Relaxed point defects in Lu5MgAl5SiO18 (P-1)

Each is one defect in a periodic cell, named by the atoms that it adds and removes. Nearby atoms may have rearranged, and its site needn't be the most stable one. Unless it was free, the lattice is the bulk crystal's, which may come from another functional.

One interstitial H atom (Al20HLu20Mg4O72Si4, net moment 1 μB), relaxed in r2SCAN with the lattice free:
121
Lattice="-5.0579 -5.2692 0.016 -5.0662 5.2774 0.0006 -5.0264 0.0357 -21.8297" pbc="T T T"
Al -10.094 -2.633 -21.807
Al -12.633 0.021 -21.814
Al -7.573 0.023 -21.819
O -11.104 -1.054 -21.492
O -6.047 -1.051 -21.488
O -11.613 1.594 -21.475
O -6.55 1.585 -21.484
Lu -7.486 -2.301 -20.002
O -13.074 -0.104 -19.967
O -8.021 -0.103 -19.974
Lu -10.173 0.328 -19.978
Lu -5.103 0.318 -19.981
Lu -7.493 2.966 -20.012
O -9.634 -2.77 -19.925
O -9.642 2.509 -19.932
O -11.1 -1.156 -18.617
O -6.04 -1.158 -18.621
O -6.486 1.609 -18.552
O -11.549 1.614 -18.543
Si -10.099 2.672 -18.152
Si -10.095 -2.601 -18.146
Al -12.649 -0.016 -18.13
Al -7.59 -0.018 -18.137
O -8.602 -1.645 -17.914
O -8.606 3.629 -17.92
O -9.151 -4.169 -17.809
O -9.156 1.106 -17.816
O -10.558 -2.379 -16.482
O -10.562 2.894 -16.489
O -7.032 0.15 -16.421
O -12.093 0.153 -16.414
Lu -7.648 2.309 -16.355
Lu -7.644 -2.965 -16.348
Mg -10.108 -0.257 -16.216
Mg -5.046 -0.261 -16.227
O -9.117 -4.217 -14.982
O -9.12 1.056 -14.988
O -8.562 -1.579 -14.933
O -8.567 3.694 -14.942
Al -10.081 -2.604 -14.598
Al -12.651 -0.001 -14.612
Al -7.587 -0.005 -14.62
Al -10.086 2.67 -14.605
O -11.632 1.614 -14.268
O -6.57 1.61 -14.276
O -11.109 -1.05 -14.226
O -6.046 -1.054 -14.23
O -9.609 -2.766 -12.758
Lu -7.477 -2.289 -12.767
O -8.046 -0.119 -12.766
Lu -10.178 0.345 -12.782
Lu -5.118 0.345 -12.785
O -9.612 2.506 -12.767
Lu -7.478 2.987 -12.774
O -8.055 5.156 -12.775
O -6.546 -3.678 -11.297
O -11.1 -1.033 -11.302
O -6.034 -1.037 -11.294
O -6.549 1.595 -11.301
Al -10.092 -2.605 -10.92
Al -12.619 0.029 -10.924
Al -7.559 0.025 -10.931
Al -10.091 2.657 -10.936
O -8.57 -1.544 -10.551
O -9.076 1.092 -10.56
O -4.016 1.089 -10.561
O -8.573 3.726 -10.561
O -7.062 -5.112 -9.084
Lu -7.637 -2.936 -9.085
O -5.5 -2.472 -9.094
Lu -9.99 -0.275 -9.085
Lu -4.952 -0.314 -9.121
O -7.079 0.163 -9.085
Lu -7.656 2.33 -9.087
O -5.526 2.835 -9.1
O -4.018 1.106 -7.658
O -8.562 -1.561 -7.58
O -3.499 -1.563 -7.575
O -9.068 1.11 -7.614
Al -2.437 0.03 -7.259
Al -5.061 2.709 -7.278
Al -5.05 -2.633 -7.238
Al -7.55 0.04 -7.213
O -6.573 -3.645 -6.929
O -6.02 -1.026 -6.87
O -6.551 1.625 -6.916
O -6.001 4.269 -6.862
Mg -4.903 0.424 -5.986
Lu -7.499 -2.308 -5.478
O -3.004 -0.112 -5.455
Mg -10.124 0.272 -5.535
Lu -7.514 2.987 -5.482
O -8.116 -0.138 -5.403
O -4.592 2.421 -5.351
O -4.61 -2.872 -5.321
H -5.328 -0.222 -4.398
O -6.047 4.155 -4.01
O -6.54 -3.702 -3.914
O -6.611 1.686 -3.864
O -6.202 -1.302 -3.83
Al -7.615 0.028 -3.667
Al -2.553 0.023 -3.698
Si -5.089 2.6 -3.67
Si -5.078 -2.726 -3.638
O -3.673 -1.599 -3.272
O -8.741 -1.584 -3.24
O -9.135 1.14 -3.196
O -4.056 1.197 -3.158
O -5.558 2.777 -1.858
Lu -7.674 -2.939 -1.811
O -5.501 -2.568 -1.838
Lu -10.096 -0.322 -1.814
Lu -4.997 -0.333 -1.812
O -7.154 0.116 -1.822
O -2.122 0.098 -1.838
Lu -7.691 2.314 -1.809
O -8.622 -1.596 -0.307
O -3.563 -1.595 -0.311
O -9.128 1.041 -0.301
O -4.076 1.049 -0.311
Al -5.08 2.618 0.004
